Relaxed surfaces of Sr5V3O13 (P63/m)

Miller indices refer to the conventional cell with roughly a = 10.2 Å, c = 7.5 Å. A slab's termination, or an adsorbate's site, needn't be the most stable one. Unless it was free, the lattice is the bulk crystal's, which may come from another functional.

A (21-31) slab (104 O, 40 Sr and 24 V atoms), relaxed in r2SCAN with the first 74 atoms held:
168
Lattice="12.5133 0 0 -4.7594 17.3016 0 0 0 29.0603" pbc="T T F"
Sr 3.694 7.399 12.023
V 6.057 1.305 12.167
O 0.749 2.055 12.27
Sr -0.377 6.405 12.321
O 5.239 16.564 12.281
Sr 5.544 14.027 12.526
O 8.127 15.495 12.535
O 0.219 14.031 12.629
O 4.544 5.039 12.708
O 3.016 14.45 12.652
V 1.747 13.298 12.769
O 4.548 1.535 12.916
Sr 9.021 3.381 12.947
O -0.717 11.144 12.857
V -3.561 14.047 12.872
Sr 7.896 7.732 12.997
Sr -0.848 16.26 13.05
Sr 2.786 3.309 13.1
O 7.26 5.155 13.131
V -1.904 9.945 13.175
O 7.765 12.848 13.19
O 7.264 1.651 13.339
V 5.301 10.694 13.278
O 4.032 9.542 13.396
O 6.829 9.961 13.418
O -1.079 8.496 13.512
Sr 1.504 9.965 13.521
Sr 12.184 0.285 13.726
O 11.059 4.635 13.777
O 1.809 7.428 13.766
V 5.75 5.385 13.88
Sr 3.354 16.593 14.024
O 5.647 7.045 14.234
O -2.451 14.238 14.169
O 1.766 12.444 14.259
O 10.093 1.465 14.445
O 2.185 0.001 14.539
O 5.216 11.851 14.521
O -2.692 10.386 14.616
O 1.754 4.807 14.826
O 0.875 16.709 14.801
O 5.093 14.916 14.891
Sr -0.712 12.561 15.037
V 1.651 6.467 15.18
O 5.592 4.424 15.295
O 8.856 7.216 15.283
Sr 7.73 11.567 15.334
Sr 5.897 1.887 15.539
O 8.479 3.355 15.548
O 0.572 1.891 15.642
O 3.369 2.31 15.665
O 0.137 10.201 15.721
V 2.1 1.158 15.782
V 9.305 1.907 15.886
O 0.141 6.697 15.929
O 7.39 16.306 15.87
Sr 4.615 8.543 15.96
Sr 3.489 12.893 16.01
Sr -0.495 4.12 16.063
Sr -1.62 8.471 16.114
O 2.853 10.317 16.144
O 8.117 0.708 16.204
V 6.203 15.106 16.188
V 0.895 15.856 16.291
O 2.857 6.813 16.352
O -0.374 14.704 16.409
O 2.423 15.123 16.431
O 7.028 13.658 16.526
Sr -2.903 15.127 16.535
Sr 7.778 5.446 16.74
O 6.652 9.797 16.79
O -2.597 12.59 16.779
V 1.344 10.547 16.893
Sr 3.707 4.453 17.037
Sr 3.57 7.605 8.118
O 6.697 14.668 8.213
O 5.975 7.006 8.542
O 1.784 9.09 8.498
O 9.784 6.289 8.778
O 5.866 11.934 8.773
O 1.441 4.054 8.909
V 5.978 13.556 9.239
Sr 8.19 2.203 9.415
O 1.424 13.273 9.41
Sr 10.088 8.566 9.727
O 4.694 9.033 9.734
O 7.598 9.115 9.734
O 4.149 17.176 9.693
V 6.178 8.149 9.771
O -0.475 10.231 9.799
O 3.399 6.067 9.858
V 0.784 9.046 9.89
Sr 3.584 11.368 9.875
O 4.443 13.931 9.985
Sr -4.036 15.459 9.979
V 2.418 4.626 10.15
O -0.098 7.607 10.101
O 11.739 0.151 10.203
Sr -0.19 2.752 10.196
O 8.193 4.435 10.208
V 9.582 5.509 10.223
Sr 2.552 15.306 10.264
Sr 5.732 4.834 10.543
O 3.536 3.447 10.568
O 7.065 13.598 10.591
O 10.935 4.578 10.684
Sr -0.568 12.517 10.725
O -1.682 15.823 10.668
V 10.156 0.187 10.834
O 6.331 2.303 10.781
O 9.908 1.872 11.106
Sr 7.607 11.28 11.072
O 6.121 7.252 11.247
O 1.864 9.196 11.221
O 9.552 6.768 11.409
O -2.77 13.54 11.438
O 1.446 4.836 11.564
O 1.867 12.131 11.552
O 5.226 11.535 11.786
O 1.459 16.951 11.812
O 9.496 9.771 11.876
O 10.418 2.08 17.184
O 1.183 12.203 17.248
O 2.175 0.317 17.274
O 5.956 7.017 17.496
O 0.774 17.022 17.509
O 10.362 5.084 17.65
O 5.412 15.613 17.623
O 5.537 2.656 17.839
O 1.28 4.6 17.813
Sr 12.307 0.572 17.988
O -2.508 9.98 17.954
V -2.755 11.665 18.227
O 1.07 9.549 18.279
Sr 3.21 16.636 18.335
O 8.979 7.274 18.376
O 4.323 13.331 18.392
Sr 1.669 7.018 18.517
O 3.865 8.405 18.492
O 8.09 15.555 18.469
V 10.332 6.343 18.836
O -0.792 7.418 18.848
Sr 0.09 13.848 18.796
V 4.983 7.226 18.911
Sr 7.591 9.1 18.864
O 8.176 11.7 18.858
O 7.5 4.245 18.96
Sr 6.678 13.694 19.082
O -1.802 15.222 19.075
Sr 3.816 0.484 19.185
V 6.617 2.806 19.17
O 4.003 5.785 19.202
O 7.876 1.621 19.261
O -0.197 2.738 19.326
O 2.707 2.819 19.326
Sr 9.826 3.286 19.334
V 1.222 3.703 19.289
O -1.507 11.977 19.367
Sr -0.789 9.649 19.645
O 1.219 15.88 19.65
V -3.336 15.597 19.822
O 5.959 7.798 20.152
O 10.132 5.564 20.281
O -3.225 17.219 20.287
O 1.426 4.846 20.518
O 5.616 2.762 20.562
O 8.457 14.486 20.847
Sr 3.831 4.247 20.943

A (21-31) slab (104 O, 40 Sr and 24 V atoms), relaxed in r2SCAN with the first 74 atoms held:
168
Lattice="12.5133 0 0 -4.7594 17.3016 0 0 0 29.0603" pbc="T T F"
Sr 3.694 7.399 12.023
V 6.057 1.305 12.167
O 0.749 2.055 12.27
Sr -0.377 6.405 12.321
O 5.239 16.564 12.281
Sr 5.544 14.027 12.526
O 8.127 15.495 12.535
O 0.219 14.031 12.629
O 4.544 5.039 12.708
O 3.016 14.45 12.652
V 1.747 13.298 12.769
O 4.548 1.535 12.916
Sr 9.021 3.381 12.947
O -0.717 11.144 12.857
V -3.561 14.047 12.872
Sr 7.896 7.732 12.997
Sr -0.848 16.26 13.05
Sr 2.786 3.309 13.1
O 7.26 5.155 13.131
V -1.904 9.945 13.175
O 7.765 12.848 13.19
O 7.264 1.651 13.339
V 5.301 10.694 13.278
O 4.032 9.542 13.396
O 6.829 9.961 13.418
O -1.079 8.496 13.512
Sr 1.504 9.965 13.521
Sr 12.184 0.285 13.726
O 11.059 4.635 13.777
O 1.809 7.428 13.766
V 5.75 5.385 13.88
Sr 3.354 16.593 14.024
O 5.647 7.045 14.234
O -2.451 14.238 14.169
O 1.766 12.444 14.259
O 10.093 1.465 14.445
O 2.185 0.001 14.539
O 5.216 11.851 14.521
O -2.692 10.386 14.616
O 1.754 4.807 14.826
O 0.875 16.709 14.801
O 5.093 14.916 14.891
Sr -0.712 12.561 15.037
V 1.651 6.467 15.18
O 5.592 4.424 15.295
O 8.856 7.216 15.283
Sr 7.73 11.567 15.334
Sr 5.897 1.887 15.539
O 8.479 3.355 15.548
O 0.572 1.891 15.642
O 3.369 2.31 15.665
O 0.137 10.201 15.721
V 2.1 1.158 15.782
V 9.305 1.907 15.886
O 0.141 6.697 15.929
O 7.39 16.306 15.87
Sr 4.615 8.543 15.96
Sr 3.489 12.893 16.01
Sr -0.495 4.12 16.063
Sr -1.62 8.471 16.114
O 2.853 10.317 16.144
O 8.117 0.708 16.204
V 6.203 15.106 16.188
V 0.895 15.856 16.291
O 2.857 6.813 16.352
O -0.374 14.704 16.409
O 2.423 15.123 16.431
O 7.028 13.658 16.526
Sr -2.903 15.127 16.535
Sr 7.778 5.446 16.74
O 6.652 9.797 16.79
O -2.597 12.59 16.779
V 1.344 10.547 16.893
Sr 3.707 4.453 17.037
Sr 3.695 7.617 8.075
O 6.756 14.685 8.171
O 1.334 8.224 8.277
Sr -0.248 6.124 8.415
O 6.061 7.213 8.449
O 9.855 6.508 8.679
O 5.871 11.983 8.752
O 1.28 4.372 8.896
V 6.004 13.609 9.206
O -0.373 10.239 9.528
O 1.525 13.301 9.456
O 3.615 5.96 9.726
V 0.694 8.929 9.747
O 4.629 9.07 9.71
V 6.162 8.25 9.77
Sr 9.926 8.756 9.759
O 7.545 9.266 9.777
O 4.231 17.242 9.777
Sr 3.632 11.582 9.916
O 4.463 13.978 9.942
Sr -4.044 15.502 9.967
V 2.46 4.71 10.128
O 11.791 0.165 10.185
Sr -0.283 2.599 10.185
V 9.659 5.621 10.151
O -0.367 7.668 10.237
Sr 2.625 15.501 10.242
O 8.355 4.595 10.282
O -1.319 4.826 10.323
O 3.307 3.35 10.535
Sr 5.899 4.698 10.55
O 7.062 13.652 10.579
O -1.618 15.479 10.626
Sr -0.553 12.673 10.7
V 10.189 0.275 10.877
O 6.267 2.353 10.879
O 1.881 9.136 10.94
Sr 7.646 11.388 11.128
O 6.128 7.279 11.196
O 10.188 1.934 11.339
O 9.613 6.806 11.397
O -2.812 13.447 11.449
O 1.67 5.22 11.556
O 1.845 12.082 11.584
O 5.239 11.552 11.794
O 1.412 16.922 11.814
O 9.478 9.79 11.88
O 10.437 2.063 17.18
O 1.23 12.231 17.246
O 2.162 0.3 17.266
O 5.731 6.631 17.504
O 0.797 17.072 17.476
O 5.454 15.706 17.611
O 10.301 5.046 17.663
O 9.725 9.918 17.721
Sr 12.268 0.463 17.933
O 1.273 4.573 17.864
O 5.52 2.716 18.121
O 1.134 9.499 18.181
V -2.789 11.577 18.183
O 4.26 13.674 18.434
Sr 3.194 16.48 18.36
Sr 1.502 7.154 18.511
O 4.094 8.501 18.525
O 8.093 15.502 18.481
O 8.719 7.026 18.738
O 7.768 4.184 18.823
O -0.955 7.257 18.778
Sr 0.016 13.652 18.818
V 10.255 6.231 18.909
V 4.94 7.141 18.933
Sr 7.683 9.253 18.875
O 8.123 11.687 18.875
Sr 3.77 0.27 19.144
Sr 6.686 13.652 19.094
O -1.82 15.176 19.119
O -0.144 2.585 19.283
O 2.772 2.782 19.35
V 6.706 2.923 19.314
Sr 9.988 3.096 19.301
V 1.239 3.601 19.29
O 3.786 5.891 19.334
O -1.59 11.91 19.283
O 7.774 1.613 19.533
O 1.116 15.851 19.603
V -3.361 15.544 19.854
O 6.121 7.48 20.164
O -3.229 17.171 20.308
O 10.06 5.344 20.381
O 1.339 4.639 20.611
Sr 7.649 5.728 20.645
O 6.067 3.628 20.783
O 8.4 14.469 20.889
Sr 3.705 4.235 20.985

A (11-20) slab (78 O, 30 Sr and 18 V atoms), relaxed in r2SCAN with the first 56 atoms held:
126
Lattice="7.4255 0 0 0 17.4451 0 0 0 30.5079" pbc="T T F"
O 5.569 12.943 11.936
O 4.21 5.728 11.954
O 6.929 5.728 11.954
O 1.856 16.318 12.415
Sr 0.011 2.908 12.736
Sr 3.702 2.908 12.736
O 1.856 8.723 12.736
O 5.569 8.723 12.736
Sr 3.723 14.538 12.736
Sr 7.415 14.538 12.736
O 5.569 1.127 13.057
O 1.856 4.502 13.536
O 0.497 11.717 13.518
O 3.216 11.717 13.518
O 1.856 1.417 13.717
Sr 5.569 10.957 13.928
V 1.856 17.156 13.914
O 5.569 4.076 14.118
Sr 5.569 6.573 14.075
V 1.856 12.208 14.415
O 1.856 13.925 14.439
O 5.569 14.642 14.517
O 0.497 16.625 14.787
O 3.216 16.625 14.787
V 1.856 5.526 14.915
O 0.497 6.548 14.938
O 3.216 6.548 14.938
Sr 5.569 17.361 15.241
Sr 1.856 8.807 15.267
O 4.21 2.175 15.57
O 6.929 2.175 15.57
V 5.569 3.197 15.593
O 4.21 9.542 15.721
O 6.929 9.542 15.721
O 1.856 11.525 15.991
O 5.569 12.243 16.069
V 5.569 13.96 16.093
Sr 1.856 2.15 16.433
O 1.856 4.647 16.39
V 5.569 9.011 16.594
Sr 1.856 15.211 16.58
O 5.569 7.305 16.791
O 5.569 4.22 16.972
O 4.21 14.45 16.989
O 6.929 14.45 16.989
O 1.856 7.596 17.451
O 1.856 0 17.772
O 5.569 0 17.772
Sr 3.723 5.815 17.772
Sr 7.415 5.815 17.772
Sr 0.011 11.63 17.772
Sr 3.702 11.63 17.772
O 5.569 9.849 18.093
O 0.497 2.995 18.554
O 3.216 2.995 18.554
O 1.856 13.225 18.572
O 2.39 7.726 7.764
O 5.5 17.314 7.929
Sr 3.567 5.751 8.048
O 7.236 9.12 7.978
Sr 0.131 11.596 8.03
O 1.551 13.442 8.408
O 0.659 2.685 8.548
O 3.427 3.286 8.501
V 1.369 8.78 8.628
O 2.05 10.322 8.784
Sr 5.676 2.115 8.917
O 5.59 12.801 9.07
Sr 5.509 15.273 9.246
V 1.931 3.416 9.374
O 1.779 5.117 9.531
O 5.417 6.179 9.546
V 1.771 14.345 9.804
O 3.132 15.402 9.753
O 0.419 15.379 10.037
O 1.014 8.26 10.246
Sr 5.995 8.67 10.216
Sr 1.842 0.108 10.284
O 7.059 11.025 10.438
V 5.603 11.92 10.547
O 4.244 0.81 10.661
O 4.434 10.7 10.661
O 6.959 0.842 10.77
O 5.582 3.584 10.945
O 1.975 2.698 10.952
V 5.561 5.297 11.028
O 1.906 13.391 11.239
Sr 2 10.818 11.341
V 5.575 0.283 11.575
Sr 1.823 6.442 11.652
O 5.541 16.02 11.772
O 1.883 10.148 18.736
Sr 5.602 2.28 18.856
V 1.85 8.439 18.933
Sr 5.426 15.35 19.167
O 5.52 12.777 19.268
V 1.864 3.426 19.479
O 1.844 5.139 19.563
O 5.45 6.024 19.556
O 0.465 7.881 19.736
O 3.179 7.914 19.849
O 2.991 15.468 19.846
V 1.823 14.248 19.96
O 0.366 15.143 20.069
Sr 5.583 8.614 20.225
Sr 1.431 0.053 20.292
O 6.411 0.462 20.262
O 7.007 10.788 20.471
V 5.655 11.823 20.704
O 4.293 10.766 20.753
O 2.009 2.544 20.962
O 5.647 3.606 20.977
V 5.494 5.307 21.134
Sr 1.917 10.895 21.261
O 1.835 13.368 21.438
Sr 1.748 6.607 21.591
O 5.375 15.846 21.724
V 6.057 17.388 21.879
O 3.998 5.436 22.007
O 6.766 6.039 21.96
O 5.875 12.725 22.1
Sr 3.858 2.972 22.46
Sr 7.295 14.572 22.478
O 0.189 17.048 22.53
O 1.934 8.854 22.576
O 5.035 0.997 22.744

A (21-30) slab (104 O, 40 Sr and 24 V atoms), relaxed in r2SCAN:
168
Lattice="7.4255 0 0 0 26.6478 0 0 0 29.4458" pbc="T T F"
O 5.569 22.923 7.684
O 4.176 17.357 8.263
O 6.963 17.357 8.263
O 5.569 2.644 8.576
O 1.856 2.837 8.562
O 5.569 7.391 8.605
O 5.569 14.839 8.8
V 5.569 16.624 8.801
O 5.569 20.26 8.92
V 5.569 21.958 9.04
Sr 5.569 4.988 9.182
Sr 5.569 25.041 9.166
O 1.856 15.008 9.303
O 0.401 10.762 9.43
O 3.311 10.762 9.43
Sr 3.731 13.467 9.544
Sr 7.407 13.467 9.544
O 4.236 0.399 9.658
O 6.903 0.399 9.658
V 1.856 3.981 9.74
V 5.569 1.511 9.784
Sr 5.569 9.49 9.796
O 0.485 5.038 9.859
O 3.228 5.038 9.859
O 4.21 22.502 9.996
O 6.929 22.502 9.996
Sr 3.81 18.877 10.202
Sr 7.329 18.877 10.202
V 1.856 10.819 10.345
Sr 1.856 22.74 10.268
Sr 1.856 0.78 10.361
O 5.569 17.21 10.474
Sr 1.856 7.07 10.647
O 1.856 12.432 10.925
V 1.856 15.689 10.858
O 1.856 17.406 10.974
O 5.569 13.018 11.069
O 1.856 3.044 11.199
O 1.856 24.959 11.245
O 5.569 2.348 11.32
O 4.196 7.866 11.341
O 6.942 7.866 11.341
O 1.856 20.394 11.305
O 0.492 14.993 11.634
O 3.22 14.993 11.634
O 5.569 24.761 11.561
O 1.856 9.703 11.659
O 5.569 5.446 11.874
O 5.569 19.918 11.886
V 5.569 7.146 12.057
O 5.569 10.387 12.127
Sr 5.569 15.646 12.281
Sr 5.569 22.398 12.276
V 5.569 12.059 12.497
Sr 3.74 3.793 12.574
Sr 7.398 3.793 12.574
O 1.856 5.665 12.608
O 0.49 0.963 12.742
O 3.223 0.963 12.742
Sr 5.569 0.153 12.941
V 1.856 21.173 12.866
O 0.538 22.236 12.943
O 3.174 22.236 12.943
O 4.221 17.788 13.058
O 6.917 17.788 13.058
Sr 1.856 13.28 13.23
V 5.569 18.811 13.203
O 4.202 12.376 13.444
O 6.937 12.376 13.444
Sr 0.037 9.471 13.581
Sr 3.676 9.471 13.581
V 1.856 1.238 13.709
O 5.569 7.649 13.702
Sr 1.856 17.648 13.757
Sr 1.856 24.439 13.815
O 1.856 2.897 14.141
O 1.856 20.124 14.217
O 5.569 3.596 14.348
V 1.856 6.158 14.25
O 1.856 7.882 14.396
O 4.203 24.978 14.443
O 6.936 24.978 14.443
O 1.856 10.872 14.706
O 1.856 15.312 14.696
O 5.569 19.587 14.742
O 5.569 15.15 14.763
O 0.489 5.475 14.987
O 3.224 5.475 14.987
O 1.856 0.211 15.094
O 5.569 22.576 15.051
O 5.569 10.335 15.229
V 5.569 24.3 15.184
O 5.569 0.908 15.297
Sr 5.569 6.019 15.62
V 5.569 2.565 15.73
Sr 5.569 12.811 15.699
O 1.856 22.815 15.738
Sr 3.747 20.986 15.864
Sr 7.391 20.986 15.864
O 0.488 18.087 16.01
O 3.224 18.087 16.01
V 1.856 11.646 16.246
Sr 5.569 17.184 16.228
O 0.508 12.67 16.393
O 3.204 12.67 16.393
Sr 1.856 3.652 16.494
O 4.252 8.219 16.5
O 6.887 8.219 16.5
V 5.569 9.284 16.578
O 4.203 2.831 16.701
O 6.936 2.831 16.701
O 5.569 24.804 16.824
Sr 0.028 0.02 16.865
Sr 3.685 0.02 16.865
V 1.856 18.403 16.958
Sr 1.856 8.057 17.166
Sr 1.856 14.815 17.177
O 1.856 20.074 17.327
V 1.856 23.313 17.382
O 1.856 10.537 17.561
O 1.856 25.013 17.567
O 4.205 15.469 17.824
O 6.933 15.469 17.824
O 5.569 20.753 17.774
O 1.856 5.692 17.875
O 1.856 1.461 18.114
O 5.569 10.06 18.139
O 0.479 22.587 18.087
O 3.234 22.587 18.087
O 5.569 5.483 18.191
O 5.569 0.734 18.263
O 1.856 17.442 18.385
O 5.569 13.054 18.482
O 5.569 18.031 18.537
V 5.569 14.772 18.6
Sr 5.569 23.373 18.753
O 1.856 13.243 18.976
Sr 5.569 3.008 19.082
V 5.569 19.652 19.099
Sr 5.569 7.704 19.168
Sr 0.097 11.578 19.248
Sr 3.616 11.578 19.248
O 0.497 7.949 19.446
O 3.216 7.949 19.446
O 4.2 25.376 19.609
O 6.939 25.376 19.609
V 1.856 2.296 19.652
Sr 1.856 21.004 19.656
V 5.569 26.439 19.721
O 0.521 3.406 19.78
O 3.192 3.406 19.78
Sr 0.019 16.998 19.911
Sr 3.694 16.998 19.911
O 4.115 19.726 20.012
O 7.023 19.726 20.012
O 5.569 15.456 20.154
Sr 1.856 5.412 20.272
Sr 1.856 25.455 20.271
V 1.856 8.493 20.402
O 1.856 10.192 20.524
V 1.856 13.831 20.648
O 1.856 15.616 20.645
O 5.569 0.931 20.9
O 1.856 1.164 20.858
O 1.856 23.066 20.95
O 0.463 13.098 21.186
O 3.25 13.098 21.186
O 1.856 7.528 21.758
